Relaxed structures from a DFT study of Cl substituting for Ni at the coincidence interface of NiAl(110) with O-terminated α-quartz SiO2(0001)

They can include metastable forms and reference structures, such as a clean host or a free molecule. Learned potentials proposed many of the starting structures, and made any amorphous part.

A periodic cell (Al92ClNi91O96Si40), relaxed in r2SCAN with the first 54 atoms held:
320
Lattice="8.5906 0 0 0 20.2483 0 -0.2055 -1.1179 22.9978" pbc="T T T"
Al 0.323 1.729 0.011
Al 5.979 9.548 0.025
Al 0.394 13.598 -0.001
Ni 4.376 11.595 0.145
Ni 4.623 15.631 0.084
Ni 7.573 15.771 0.084
Al 6.074 5.73 0.183
Ni 1.766 19.882 0.2
Ni 4.412 19.917 0.238
Ni 7.407 20.069 0.189
Ni 7.306 3.6 0.286
Ni 2.131 4.267 0.263
Ni 1.568 7.398 0.301
Ni 7.726 11.599 0.334
Ni 4.506 3.777 0.377
Ni 7.671 7.635 0.387
Ni 3.167 9.546 0.438
Ni 1.755 11.624 0.533
O 2.204 10.683 20.132
Si 1.721 12.199 20.113
Si 6.151 -0.818 20.418
Si 1.805 7.101 20.401
Si 5.924 9.851 20.381
Si 6.051 14.707 20.443
Si 1.688 17.089 20.406
Si 5.831 4.633 20.533
Si 1.35 2.234 20.606
O 5.475 0.411 21.19
O 1.165 8.38 21.202
O 6.087 8.532 21.294
O 2.344 15.921 21.348
O 1.01 3.581 21.419
O 5.422 11.062 21.354
O 6.557 13.489 21.383
O 5.229 15.69 21.448
O 6.41 18.176 21.432
O 2.326 6.003 21.451
Al 2.36 9.73 21.535
O 0.728 17.831 21.503
O 6.87 3.853 21.569
O 1.46 12.817 21.64
O 1.416 0.973 21.668
O 4.889 5.296 21.715
Al -0.101 4.444 22.546
Al 3.287 5 22.596
Al 5.874 12.322 22.563
Al 5.809 16.915 22.613
Al 5.644 0.659 22.918
Al 0.334 8.46 22.94
Al 3.006 16.685 22.894
Al 0.069 16.781 22.876
Al 2.833 0.674 22.972
Al 2.891 12.56 22.989
Ni 1.487 14.754 22.977
Ni 4.694 13.733 1.824
Ni 4.656 17.79 1.837
Ni 7.372 17.812 1.77
Ni 7.423 13.736 1.917
Al 3.168 15.743 1.936
Ni 1.733 17.768 1.9
Ni 7.42 1.646 2.021
Al 0.356 3.651 2.04
Al 0.328 15.733 1.964
Al 6.055 15.759 1.969
Al 0.265 19.821 2.049
Ni 1.712 1.558 2.073
Ni 4.564 1.605 2.088
Ni 7.55 5.649 2.064
Ni 4.49 5.669 2.062
Al 6.003 7.645 2.078
Al 3.194 7.73 2.053
Ni 7.478 9.659 2.057
Al 6.043 11.707 2.064
Ni 1.754 13.702 2.094
Al 3.119 19.815 2.125
Al 5.999 19.862 2.066
Al 5.998 3.654 2.206
Ni 1.761 5.698 2.182
Ni 4.72 9.703 2.189
Al 3.268 11.682 2.247
Al 3.111 3.587 2.255
Al 0.368 7.692 2.265
Ni 1.685 9.714 2.308
Al 0.279 11.713 2.315
Al 0.269 17.763 3.912
Al 3.172 17.767 3.936
Al 6.025 13.74 4.036
Ni 1.746 15.743 3.955
Ni 7.453 15.745 3.984
Ni 4.61 15.763 3.961
Al 6.028 17.786 3.956
Al 0.273 1.586 4.115
Al 6.028 1.587 4.129
Ni 7.481 3.61 4.13
Al 0.305 5.635 4.14
Al 6.025 5.628 4.101
Ni 4.603 7.648 4.072
Ni 7.432 7.645 4.098
Al 0.292 13.743 4.104
Al 3.213 13.738 4.073
Ni 1.677 19.802 4.081
Ni 4.584 19.8 4.071
Ni 7.454 19.803 4.074
Al 3.122 1.576 4.155
Ni 1.671 3.607 4.184
Ni 4.584 3.602 4.175
Al 3.158 5.633 4.163
Ni 1.791 7.667 4.17
Al 0.281 9.692 4.213
Al 3.207 9.686 4.193
Al 6.062 9.683 4.158
Ni 1.771 11.705 4.227
Ni 4.658 11.705 4.216
Ni 7.417 11.74 4.214
Ni 1.712 17.785 5.899
Al 0.345 15.736 6.038
Al 3.132 15.745 6.029
Al 6.024 15.75 6.017
Ni 7.493 17.748 5.95
Ni 4.543 17.789 5.976
Ni 4.611 5.594 6.139
Ni 7.47 5.635 6.126
Al 6.024 7.641 6.122
Al 3.194 7.657 6.144
Ni 1.764 13.705 6.139
Ni 4.606 13.734 6.146
Al 0.278 19.802 6.127
Al 3.121 19.819 6.099
Al 6.013 19.813 6.089
Ni 1.651 1.577 6.235
Ni 4.58 1.594 6.15
Ni 7.479 1.572 6.216
Al 0.281 3.614 6.228
Al 3.113 3.599 6.176
Al 6.045 3.583 6.207
Ni 1.7 5.659 6.174
Al 0.295 7.67 6.155
Ni 1.738 9.699 6.212
Ni 4.629 9.674 6.211
Ni 7.456 9.681 6.178
Al 0.292 11.712 6.23
Al 3.199 11.706 6.21
Al 6.047 11.726 6.236
Ni 7.454 13.739 6.157
Al 6.019 17.776 7.883
Ni 7.541 15.749 8.004
Ni 4.512 15.768 8.002
Al 0.321 17.757 7.959
Al 3.087 17.774 7.968
Al 3.165 5.648 8.117
Al 6.066 5.598 8.092
Ni 1.786 7.674 8.121
Ni 4.606 7.663 8.139
Ni 7.414 7.665 8.129
Al 0.356 13.73 8.132
Ni 4.506 19.795 8.114
Ni 7.442 19.803 8.148
Al 6.003 1.534 8.161
Al 3.099 1.563 8.153
Ni 4.453 3.568 8.213
Al 0.256 5.695 8.219
Al 0.284 9.679 8.192
Al 3.179 9.677 8.181
Al 6.064 9.699 8.165
Ni 1.784 11.722 8.246
Al 3.21 13.721 8.19
Al 5.963 13.795 8.22
Ni 1.701 19.798 8.228
Ni 7.575 3.571 8.325
Ni 1.707 3.653 8.285
Ni 4.621 11.695 8.253
Ni 7.407 11.754 8.336
Ni 1.772 15.709 8.289
Al 0.306 1.56 8.363
Ni 4.648 17.641 9.73
Ni 7.356 17.725 9.755
Ni 7.506 13.774 9.93
Ni 6.065 15.712 9.878
Ni 1.658 17.806 9.94
Ni 4.577 1.552 10.031
Ni 1.784 5.682 9.993
Ni 4.671 5.77 9.957
Ni 1.711 9.727 10.047
Ni 4.658 9.674 10.009
Al 5.953 3.63 10.067
Ni 7.33 5.676 10.128
Ni 0.321 7.654 10.053
Ni 7.453 9.628 10.085
Ni 1.769 13.652 10.087
Ni 7.254 1.601 10.153
Al 6.06 7.726 10.238
Ni 5.901 19.674 10.218
Al 3.25 11.638 10.339
Al 0.302 11.749 10.33
Al 0.231 15.833 10.318
Al 3.283 15.786 10.336
Al -0.03 19.703 10.332
Al 3.129 7.709 10.421
Al 3.397 19.524 10.434
Al 0.293 3.761 10.5
Al 3.263 3.855 10.51
Al 6.039 11.742 10.568
Cl 2.472 1.746 11.286
O 4.567 12.355 11.621
O 7.628 11.319 11.707
O 3.159 14.547 11.661
Al 5.997 17.443 11.68
O 0.228 15.35 12.036
Al 5.626 0.889 12.112
Al 0.938 8.061 12.199
Al 1.396 18.344 12.152
O 0.369 -0.428 12.264
O 0.614 4.157 12.251
O 3.737 4.197 12.287
Al 5.285 5.454 12.293
O 7.085 5.613 12.309
O 2.765 8 12.298
O 7.24 1.466 12.527
O 2.973 19.183 12.465
Si 3.955 13.52 12.652
O 4.639 17.145 12.762
O 7.253 17.383 12.888
O 5.021 6.931 13.132
O 0.446 9.437 13.11
Si 8.372 5.179 13.161
Si 8.147 10.751 13.187
Si 8.23 16.19 13.243
Si 8.34 0.657 13.344
O 4.692 1.804 13.25
Si 4.054 18.441 13.44
Si 3.835 7.878 13.537
O 5.149 14.277 13.473
Si 4.104 3.223 13.551
O 0.661 6.594 13.672
O 2.973 12.727 13.707
O 1.01 17.259 13.68
O 5.252 19.545 13.723
O 0.415 11.98 13.821
O 0.833 1.678 13.948
O 5.316 4.285 14.011
O 4.412 9.314 14.012
O 6.806 10.444 14.011
O 7.578 15.198 14.355
O 7.661 -0.148 14.595
O 7.845 4.583 14.592
O 2.962 3.085 14.679
Si 1.77 12.2 14.688
O 3.014 7.192 14.754
Si 6.098 14.609 14.762
O 3.283 18.017 14.802
Si 5.71 9.691 14.903
Si 6.181 -0.565 15.085
Si 1.481 6.948 15.14
Si 1.824 17.422 15.139
Si 1.769 2.107 15.184
Si 6.379 4.434 15.257
O 2.037 10.793 15.469
O 6.306 8.35 15.603
O 6.257 13.216 15.558
O 1.756 15.944 15.695
O 2.252 0.711 15.837
O 0.959 8.32 15.821
O 1.525 13.331 15.818
O 5.448 15.715 15.761
O 6.157 18.275 15.835
O 5.507 0.577 15.991
O 5.284 10.746 16.035
O 6.263 3.106 16.138
O 1.435 5.669 16.105
O 5.938 5.739 16.076
O 1.14 18.508 16.098
O 1.013 2.997 16.305
Si 1.542 9.678 16.55
Si 6.087 7.214 16.727
Si 5.729 12.159 16.663
Si 1.578 14.678 16.686
Si 5.758 16.981 16.726
Si 1.704 -0.41 16.865
Si 5.687 1.844 16.967
Si 1.25 4.391 17.088
O 2.822 9.272 17.443
O 4.39 12.684 17.383
O 0.347 10.264 17.474
O 0.195 14.81 17.513
O 4.253 2.233 17.608
O 4.764 7.516 17.59
O 4.399 17.248 17.573
O 0.443 0.159 17.672
O 7.404 7.139 17.673
O 6.922 11.959 17.713
O 2.867 14.758 17.65
O 7.044 16.746 17.679
O 2.961 -0.792 17.785
O -0.124 4.671 17.909
O 2.574 4.243 18.039
O 6.737 1.455 18.106
Si 3.859 8.554 18.444
Si 3.836 13.749 18.45
Si 8.05 11.141 18.513
Si 8.138 15.906 18.519
Si 3.869 18.398 18.596
Si 3.599 3.181 18.743
Si 7.951 6.005 18.685
Si 8.03 0.773 18.767
O 0.8 16.759 19.089
O 4.813 9.608 19.204
O 0.376 12.282 19.228
O 5.103 14.43 19.161
O 5.209 19.067 19.155
O 0.655 6.546 19.444
O 4.845 3.88 19.512
O 3.045 7.689 19.55
O 0.177 1.966 19.55
O 7.331 10.213 19.626
O 2.93 13.099 19.588
O 6.738 5.644 19.684
O 7.592 -0.4 19.778
O 2.763 2.318 19.82
O 7.417 15.31 19.823
O 2.97 17.892 19.831

A slab (Al92ClNi91O96Si40, net moment 2 μB), relaxed in r2SCAN with the first 54 atoms held:
320
Lattice="8.5906 0 0 0 20.2483 0 0 0 36.5" pbc="T T F"
Si 1.721 12.199 15.049
O 2.204 10.683 15.067
Si 1.805 7.101 15.336
Si 5.924 9.851 15.316
Si 1.688 17.089 15.341
Si 6.051 14.707 15.378
Si 6.151 19.43 15.353
Si 1.35 2.234 15.541
Si 5.831 4.633 15.468
O 5.475 0.411 16.125
O 1.165 8.38 16.137
O 6.087 8.532 16.229
O 5.422 11.062 16.289
O 6.557 13.489 16.318
O 2.344 15.921 16.283
O 1.01 3.581 16.354
O 2.326 6.003 16.386
O 5.229 15.69 16.383
O 0.728 17.831 16.438
O 6.41 18.176 16.367
O 6.87 3.853 16.504
Al 2.36 9.73 16.47
O 1.416 0.973 16.603
O 4.889 5.296 16.65
O 1.46 12.817 16.575
Al 8.49 4.444 17.481
Al 3.287 5 17.531
Al 5.874 12.322 17.498
Al 5.809 16.915 17.548
Al 3.006 16.685 17.829
Al 0.069 16.781 17.811
Al 0.117 0.612 17.944
Al 2.833 0.674 17.907
Al 5.644 0.659 17.853
Al 0.334 8.46 17.875
Al 0.188 12.48 17.932
Al 2.891 12.56 17.924
Ni 1.487 14.754 17.912
Al 5.774 8.43 17.958
Ni 4.417 14.513 18.017
Ni 7.367 14.653 18.017
Al 5.869 4.613 18.116
Ni 4.17 10.477 18.078
Ni 1.561 18.764 18.133
Ni 7.201 18.951 18.122
Ni 7.101 2.482 18.219
Ni 1.925 3.15 18.195
Ni 1.363 6.28 18.234
Ni 4.206 18.799 18.171
Ni 4.3 2.659 18.31
Ni 7.466 6.517 18.319
Ni 7.521 10.481 18.267
Ni 2.962 8.428 18.371
Ni 1.549 10.507 18.466
O 3.62 18.619 6.504
O 4.514 12.814 6.593
O 8.092 16.011 6.605
O 0.29 10.15 6.721
O 0.004 0.398 6.841
O 4.611 2.852 6.845
O 8.555 5.294 6.85
O 4.354 7.263 6.873
O 5.252 11.874 7.678
O 0.92 4.363 7.764
O 5.013 16.925 7.789
O 0.907 19.725 7.811
O 5.272 1.828 7.906
O 0.966 9.304 7.917
Si 3.847 18.122 8.016
O 5.22 6.628 8.077
Si 4.05 12.868 8.143
Si 7.526 16.326 8.05
Si 8.335 10.337 8.233
O 6.29 17.477 8.174
Si 8.285 0.369 8.428
Si 4.066 2.818 8.366
Si 8.295 5.201 8.441
Si 3.972 7.626 8.403
O 2.629 12.286 8.58
O 6.917 9.77 8.679
O 6.962 14.956 8.74
O 2.576 17.402 8.696
O 2.619 2.277 8.757
O 7.056 4.423 9.073
O 2.667 7.041 9.103
O 4.365 9.042 9.063
O 0.115 11.643 9.106
O 4.424 14.099 9.105
O 8.551 17.048 9.091
O 4.401 19.226 9.073
O 7.014 19.919 9.057
O 0.128 1.598 9.386
O 4.447 3.977 9.424
O 0.092 6.423 9.423
Si 5.734 9.572 9.748
Si 1.529 12.128 9.748
Si 5.808 14.617 9.793
Si 1.381 17.337 9.763
Si 5.694 19.637 9.929
Si 1.564 2.074 9.953
Si 5.845 4.384 10.131
Si 1.427 6.998 10.13
O 5.403 10.951 10.514
O 1.348 13.52 10.523
O 1.288 18.727 10.61
O 5.351 0.79 10.683
O 1.102 8.477 10.688
O 5.471 15.911 10.691
O 1.327 3.462 10.761
O 5.667 5.834 10.819
O 6.231 8.457 10.811
O 2.006 10.988 10.792
O 6.309 13.43 10.776
O 1.71 16.151 10.815
O 2.146 0.961 10.965
O 6.001 18.513 11.057
O 6.157 3.272 11.267
O 1.824 5.999 11.356
Si 1.654 9.666 11.636
Si 5.83 12.111 11.554
Si 1.588 14.737 11.551
Si 6.062 7.128 11.69
Si 5.788 17.073 11.746
Si 1.778 19.814 11.69
Si 5.725 1.822 11.849
Si 1.516 4.524 11.952
O 3.014 9.156 12.33
O 2.977 14.538 12.372
O 7.461 6.893 12.469
O 7.064 11.632 12.46
O 4.532 12.424 12.474
O 0.285 14.746 12.534
O 3.072 19.316 12.512
O 7.15 16.767 12.578
O 4.383 2.005 12.744
O 0.517 10.003 12.729
O 4.487 17.105 12.729
O 0.582 20.115 12.732
O 6.93 1.278 12.766
O 0.125 4.592 12.814
O 4.872 7.339 12.764
O 2.749 4.111 12.924
Si 3.886 13.627 13.338
Si 3.948 8.473 13.431
Si 8.174 15.881 13.444
Si 8.121 11.023 13.493
Si 3.877 18.368 13.533
Si 8.122 0.659 13.642
Si 8.047 5.868 13.561
Si 3.683 3.058 13.719
O 0.822 16.733 14.042
O 4.851 9.608 14.132
O 5.101 14.361 14.114
O 5.177 19.107 14.118
O 0.359 12.251 14.18
O 0.23 1.9 14.435
O 0.665 6.548 14.373
O 4.873 3.828 14.499
O 2.901 13.115 14.499
O 6.826 5.526 14.576
O 3.068 7.731 14.57
O 7.354 10.218 14.66
O 7.588 19.859 14.745
O 2.796 2.309 14.84
O 7.402 15.33 14.755
O 2.925 17.974 14.786
Ni 7.179 16.691 19.72
Ni 4.485 12.616 19.758
Ni 7.216 12.619 19.824
Ni 4.452 16.681 19.79
Ni 7.22 0.535 19.927
Al 0.123 14.628 19.901
Al 2.966 14.64 19.876
Al 5.851 14.65 19.903
Ni 1.527 16.655 19.86
Ni 1.516 0.441 19.987
Ni 4.362 0.493 19.995
Al 0.157 2.543 19.959
Ni 7.337 4.531 20.023
Ni 4.299 4.556 20.018
Al 5.809 6.53 20.038
Al 2.989 6.613 20.007
Ni 7.272 8.546 19.995
Al 5.838 10.59 19.976
Ni 1.55 12.594 20.013
Al 0.061 18.699 19.989
Al 5.804 18.742 19.996
Al 5.794 2.548 20.129
Ni 1.558 4.578 20.141
Ni 4.517 8.586 20.129
Al 2.921 18.69 20.065
Al 2.914 2.481 20.178
Al 0.156 6.57 20.217
Ni 1.478 8.591 20.24
Al 0.075 10.595 20.233
Al 3.061 10.56 20.163
Al 5.827 12.641 21.936
Ni 1.539 14.637 21.894
Ni 4.414 14.67 21.9
Ni 7.261 14.652 21.913
Al 0.077 16.659 21.922
Al 2.969 16.662 21.932
Al 5.842 16.676 21.923
Al 0.071 0.479 22.007
Al 2.942 0.46 22.045
Al 5.833 0.477 22.021
Ni 7.282 2.51 22.022
Al 0.081 12.643 22.008
Al 3.016 12.638 21.979
Ni 1.472 18.685 22.021
Ni 4.417 18.675 22.009
Ni 7.254 18.697 22.024
Ni 1.478 2.499 22.084
Ni 4.391 2.492 22.093
Al 0.102 4.532 22.114
Al 2.966 4.532 22.126
Al 5.824 4.524 22.072
Ni 4.407 6.544 22.052
Ni 7.228 6.53 22.092
Ni 1.589 6.558 22.136
Al 2.997 8.572 22.128
Al 5.864 8.565 22.104
Ni 1.566 10.605 22.119
Ni 4.459 10.605 22.099
Ni 7.207 10.624 22.101
Al 0.076 8.573 22.15
Al 2.949 14.655 23.941
Al 5.853 14.661 23.924
Ni 1.493 0.492 24.042
Ni 4.412 0.478 24.026
Ni 1.552 12.621 24.009
Ni 4.428 12.616 24.03
Ni 7.23 12.63 24.033
Al 0.115 14.654 23.985
Ni 1.523 16.67 23.984
Ni 4.413 16.681 24.009
Ni 7.261 16.667 24.023
Al 2.933 18.694 23.981
Al 5.845 18.691 24.044
Ni 7.25 0.468 24.075
Al 0.078 2.516 24.099
Al 2.949 2.509 24.089
Al 5.841 2.491 24.099
Ni 4.416 4.497 24.144
Ni 7.246 4.539 24.149
Al 2.996 6.547 24.147
Al 5.815 6.546 24.136
Al 0.098 6.555 24.124
Ni 4.416 8.572 24.129
Ni 7.263 8.576 24.146
Al 0.098 10.607 24.088
Al 2.982 10.601 24.085
Al 5.839 10.607 24.115
Al 0.093 18.69 24.059
Ni 1.524 4.546 24.151
Ni 1.535 8.576 24.153
Ni 4.399 14.663 25.822
Ni 4.309 18.723 25.908
Al 2.94 0.51 25.998
Al 2.985 12.616 26.041
Al 0.109 12.661 25.988
Ni 7.257 14.664 25.976
Al 5.827 0.424 26.126
Al 0.104 0.477 26.069
Ni 1.515 2.521 26.102
Ni 4.397 2.502 26.12
Ni 7.256 2.497 26.119
Al 2.966 4.536 26.149
Ni 1.559 6.575 26.127
Ni 7.24 6.569 26.129
Al 2.983 8.599 26.131
Al 5.82 8.601 26.136
Ni 1.525 10.614 26.09
Ni 4.399 10.612 26.069
Ni 7.272 10.63 26.095
Ni 1.584 14.67 26.071
Al 0.122 16.663 26.052
Al 3.005 16.666 26.055
Al 5.815 16.686 26.139
Ni 1.591 18.684 26.079
Ni 7.299 18.683 26.092
Al 5.82 4.537 26.18
Al 0.097 4.56 26.174
Ni 4.397 6.574 26.207
Al 0.101 8.566 26.182
Al 5.771 12.684 26.165
Ni 1.49 12.715 27.919
Ni 7.353 12.655 27.914
Ni 5.733 14.65 27.901
Ni 5.606 18.663 27.935
Ni 1.573 0.502 27.963
Ni 4.269 0.611 27.98
Al 3.23 14.46 27.986
Ni 1.569 16.586 27.984
Ni 7.33 0.408 28.069
Ni 1.539 4.522 28.068
Ni 7.259 4.505 28.145
Ni 0.104 6.511 28.102
Ni 1.572 8.681 28.085
Ni 4.384 8.698 28.067
Ni 7.239 8.7 28.085
Al 2.959 10.727 28.144
Al 5.84 10.691 28.14
Al 8.587 14.683 28.129
Ni 7.324 16.748 28.082
Al 0.224 18.712 28.07
Al 3.092 18.797 28.102
Al 0.1 2.478 28.221
Al 5.84 2.473 28.169
Al 2.945 2.571 28.241
Ni 4.364 4.633 28.16
Al 5.916 6.683 28.226
Al 0.124 10.709 28.212
Al 2.866 6.62 28.268
Al 4.912 16.601 28.801
Al 5.606 0.117 29.752
Al 0.1 8.041 29.782
Al 7.004 18.267 29.873
Al 5.824 4.559 29.989
Cl 2.853 17.177 29.975

A slab (Al92Ni92O96Si40, net moment 2 μB), relaxed in r2SCAN with the first 54 atoms held:
320
Lattice="8.5906 0 0 0 20.2483 0 0 0 36.5" pbc="T T F"
Si 1.721 12.199 15.049
O 2.204 10.683 15.067
Si 1.805 7.101 15.336
Si 5.924 9.851 15.316
Si 1.688 17.089 15.341
Si 6.051 14.707 15.378
Si 6.151 19.43 15.353
Si 1.35 2.234 15.541
Si 5.831 4.633 15.468
O 5.475 0.411 16.125
O 1.165 8.38 16.137
O 6.087 8.532 16.229
O 5.422 11.062 16.289
O 6.557 13.489 16.318
O 2.344 15.921 16.283
O 1.01 3.581 16.354
O 2.326 6.003 16.386
O 5.229 15.69 16.383
O 0.728 17.831 16.438
O 6.41 18.176 16.367
O 6.87 3.853 16.504
Al 2.36 9.73 16.47
O 1.416 0.973 16.603
O 4.889 5.296 16.65
O 1.46 12.817 16.575
Al 8.49 4.444 17.481
Al 3.287 5 17.531
Al 5.874 12.322 17.498
Al 5.809 16.915 17.548
Al 3.006 16.685 17.829
Al 0.069 16.781 17.811
Al 0.117 0.612 17.944
Al 2.833 0.674 17.907
Al 5.644 0.659 17.853
Al 0.334 8.46 17.875
Al 0.188 12.48 17.932
Al 2.891 12.56 17.924
Ni 1.487 14.754 17.912
Al 5.774 8.43 17.958
Ni 4.417 14.513 18.017
Ni 7.367 14.653 18.017
Al 5.869 4.613 18.116
Ni 4.17 10.477 18.078
Ni 1.561 18.764 18.133
Ni 7.201 18.951 18.122
Ni 7.101 2.482 18.219
Ni 1.925 3.15 18.195
Ni 1.363 6.28 18.234
Ni 4.206 18.799 18.171
Ni 4.3 2.659 18.31
Ni 7.466 6.517 18.319
Ni 7.521 10.481 18.267
Ni 2.962 8.428 18.371
Ni 1.549 10.507 18.466
O 3.62 18.615 6.502
O 4.515 12.818 6.594
O 8.096 16.002 6.606
O 0.291 10.148 6.721
O 0.01 0.392 6.844
O 4.613 2.853 6.846
O 8.558 5.291 6.85
O 4.346 7.27 6.869
O 5.252 11.876 7.677
O 0.923 4.362 7.767
O 5.014 16.923 7.787
O 0.913 19.724 7.818
O 5.273 1.829 7.907
O 0.965 9.303 7.919
Si 7.527 16.323 8.049
Si 3.85 18.121 8.016
O 5.216 6.63 8.067
Si 4.05 12.87 8.143
Si 8.335 10.337 8.233
O 6.293 17.475 8.167
Si 8.288 0.368 8.43
Si 4.067 2.819 8.366
Si 8.297 5.2 8.441
Si 3.97 7.627 8.402
O 2.629 12.288 8.579
O 6.916 9.772 8.678
O 6.962 14.955 8.742
O 2.581 17.402 8.7
O 2.621 2.279 8.757
O 7.056 4.423 9.072
O 2.669 7.04 9.105
O 4.365 9.04 9.066
O 0.116 11.644 9.105
O 4.423 14.099 9.107
O 8.554 17.045 9.088
O 4.404 19.229 9.069
O 7.016 19.919 9.058
O 0.129 1.6 9.385
O 4.447 3.979 9.424
O 0.092 6.423 9.422
Si 5.735 9.573 9.749
Si 1.529 12.128 9.747
Si 5.808 14.618 9.796
Si 1.383 17.335 9.763
Si 5.695 19.638 9.929
Si 1.565 2.074 9.953
Si 5.846 4.386 10.13
Si 1.427 6.998 10.131
O 5.403 10.952 10.514
O 1.349 13.517 10.526
O 1.286 18.725 10.611
O 5.352 0.792 10.682
O 1.101 8.476 10.689
O 5.471 15.912 10.691
O 1.327 3.461 10.763
O 5.669 5.838 10.815
O 6.235 8.46 10.813
O 2.008 10.985 10.789
O 6.308 13.431 10.779
O 1.711 16.149 10.815
O 2.147 0.959 10.963
O 5.999 18.515 11.057
O 6.157 3.275 11.268
O 1.823 5.999 11.357
Si 1.654 9.666 11.635
Si 5.828 12.111 11.556
Si 1.588 14.736 11.552
Si 6.063 7.13 11.689
Si 5.788 17.074 11.747
Si 1.778 19.813 11.689
Si 5.726 1.823 11.849
Si 1.516 4.524 11.953
O 3.013 9.156 12.331
O 2.976 14.539 12.374
O 7.461 6.892 12.469
O 7.062 11.632 12.463
O 4.529 12.424 12.473
O 0.284 14.746 12.534
O 3.071 19.314 12.511
O 7.151 16.769 12.577
O 4.382 2.006 12.743
O 0.517 10.005 12.727
O 4.488 17.105 12.731
O 0.583 20.116 12.732
O 6.93 1.279 12.765
O 0.125 4.592 12.815
O 4.872 7.339 12.762
O 2.75 4.112 12.925
Si 3.885 13.627 13.338
Si 3.948 8.472 13.431
Si 8.173 15.882 13.443
Si 8.121 11.024 13.494
Si 3.877 18.368 13.533
Si 8.122 0.66 13.641
Si 8.047 5.868 13.561
Si 3.683 3.058 13.719
O 0.822 16.733 14.042
O 4.851 9.607 14.132
O 5.102 14.36 14.113
O 5.176 19.108 14.118
O 0.358 12.252 14.181
O 0.229 1.9 14.435
O 0.664 6.548 14.374
O 4.873 3.826 14.5
O 2.901 13.115 14.5
O 6.825 5.526 14.576
O 3.069 7.731 14.569
O 7.355 10.218 14.66
O 7.587 19.859 14.744
O 2.796 2.309 14.84
O 7.401 15.332 14.755
O 2.925 17.975 14.787
Ni 7.176 16.689 19.713
Ni 4.483 12.614 19.762
Ni 7.217 12.617 19.829
Ni 4.453 16.679 19.781
Ni 7.22 0.534 19.928
Al 0.123 14.623 19.901
Al 2.965 14.638 19.872
Al 5.85 14.645 19.899
Ni 1.527 16.654 19.855
Ni 1.514 0.44 19.987
Ni 4.362 0.494 19.994
Al 0.157 2.542 19.962
Ni 7.338 4.532 20.022
Ni 4.3 4.556 20.02
Al 5.811 6.53 20.04
Al 2.99 6.612 20.007
Ni 7.272 8.546 19.998
Al 5.838 10.589 19.98
Ni 1.553 12.591 20.017
Al 0.059 18.699 19.986
Al 5.802 18.742 19.991
Al 5.795 2.547 20.131
Ni 1.559 4.578 20.141
Ni 4.518 8.584 20.129
Al 2.921 18.691 20.061
Al 2.913 2.48 20.179
Al 0.157 6.57 20.217
Ni 1.48 8.592 20.244
Al 0.078 10.594 20.238
Al 3.061 10.559 20.168
Al 5.822 12.635 21.947
Ni 1.547 14.638 21.888
Ni 7.25 14.642 21.911
Ni 4.412 14.662 21.89
Al 0.069 16.654 21.903
Al 2.974 16.66 21.916
Al 5.835 16.671 21.907
Al 0.067 0.475 22.007
Al 2.942 0.459 22.044
Al 5.833 0.477 22.024
Ni 7.282 2.508 22.028
Al 0.087 12.639 22.014
Al 3.018 12.635 21.99
Ni 1.471 18.68 22.011
Ni 4.418 18.679 22.002
Ni 7.243 18.694 22.016
Ni 1.478 2.493 22.089
Ni 4.393 2.489 22.097
Al 0.103 4.529 22.115
Al 2.966 4.528 22.127
Al 5.827 4.522 22.074
Ni 4.408 6.542 22.052
Ni 7.23 6.529 22.094
Ni 1.59 6.556 22.136
Al 2.999 8.57 22.132
Al 5.865 8.564 22.107
Ni 1.573 10.609 22.132
Ni 4.457 10.601 22.11
Ni 7.206 10.623 22.109
Al 0.079 8.573 22.155
Al 2.965 14.653 23.945
Al 5.826 14.653 23.933
Ni 1.526 16.667 23.941
Ni 1.488 0.485 24.04
Ni 4.413 0.475 24.032
Ni 1.572 12.621 24.037
Ni 7.229 12.624 24.033
Al 0.117 14.645 23.951
Ni 4.417 16.685 23.991
Ni 7.23 16.658 23.983
Al 0.08 18.688 24.034
Al 2.937 18.695 23.969
Ni 7.251 0.466 24.086
Al 0.08 2.513 24.105
Al 2.948 2.503 24.091
Al 5.843 2.488 24.105
Ni 4.418 4.494 24.144
Al 2.998 6.542 24.149
Al 5.818 6.541 24.137
Al 0.102 6.552 24.126
Ni 4.418 8.567 24.133
Al 0.103 10.605 24.096
Al 2.987 10.6 24.102
Al 5.84 10.604 24.127
Ni 4.418 12.614 24.07
Al 5.84 18.692 24.05
Ni 1.525 4.544 24.152
Ni 7.25 4.535 24.151
Ni 1.54 8.573 24.158
Ni 7.266 8.574 24.151
Ni 4.378 14.676 25.893
Ni 7.272 14.65 25.907
Al 0.07 16.659 25.948
Ni 4.289 18.725 25.922
Al 2.93 0.488 25.998
Al 0.112 12.65 25.995
Ni 1.565 14.657 26.022
Al 2.987 16.671 26.002
Ni 1.567 18.683 26.027
Al 5.827 0.415 26.137
Al 0.114 0.473 26.081
Ni 1.523 2.513 26.106
Ni 4.392 2.485 26.12
Ni 7.26 2.485 26.128
Ni 1.563 6.565 26.131
Ni 7.243 6.559 26.128
Al 2.989 8.589 26.138
Al 5.822 8.592 26.141
Ni 1.536 10.612 26.102
Ni 4.398 10.614 26.087
Ni 7.282 10.615 26.104
Al 3.004 12.641 26.119
Al 5.803 16.69 26.142
Ni 7.314 18.692 26.092
Al 2.97 4.526 26.15
Al 5.823 4.522 26.179
Al 0.101 4.551 26.179
Ni 4.403 6.561 26.207
Al 0.107 8.556 26.185
Al 5.788 12.675 26.169
Ni 1.442 16.614 27.833
Ni 7.367 12.622 27.929
Ni 1.478 12.711 27.94
Ni 5.872 14.621 27.862
Ni 5.645 18.682 27.931
Ni 1.596 0.48 27.976
Ni 4.243 0.538 27.969
Ni 7.36 0.384 28.09
Ni 1.547 4.498 28.072
Ni 7.257 4.474 28.145
Ni 0.105 6.484 28.105
Ni 1.576 8.653 28.09
Ni 4.391 8.678 28.073
Ni 7.242 8.676 28.089
Al 5.847 10.671 28.147
Al 3.128 14.656 28.07
Al 8.582 14.681 28.113
Ni 7.36 16.775 28.053
Al 0.287 18.703 28.101
Al 5.831 2.433 28.163
Al 0.112 2.457 28.224
Al 2.961 2.543 28.242
Ni 4.371 4.607 28.157
Al 5.922 6.655 28.23
Al 0.136 10.68 28.222
Al 2.955 10.698 28.161
Al 3.1 18.61 28.151
Al 2.874 6.597 28.27
Al 5.051 16.564 28.841
Ni 2.906 16.576 29.558
Al 5.596 0.128 29.755
Al 0.103 8.013 29.787
Al 7.033 18.297 29.869
Al 5.823 4.509 29.988
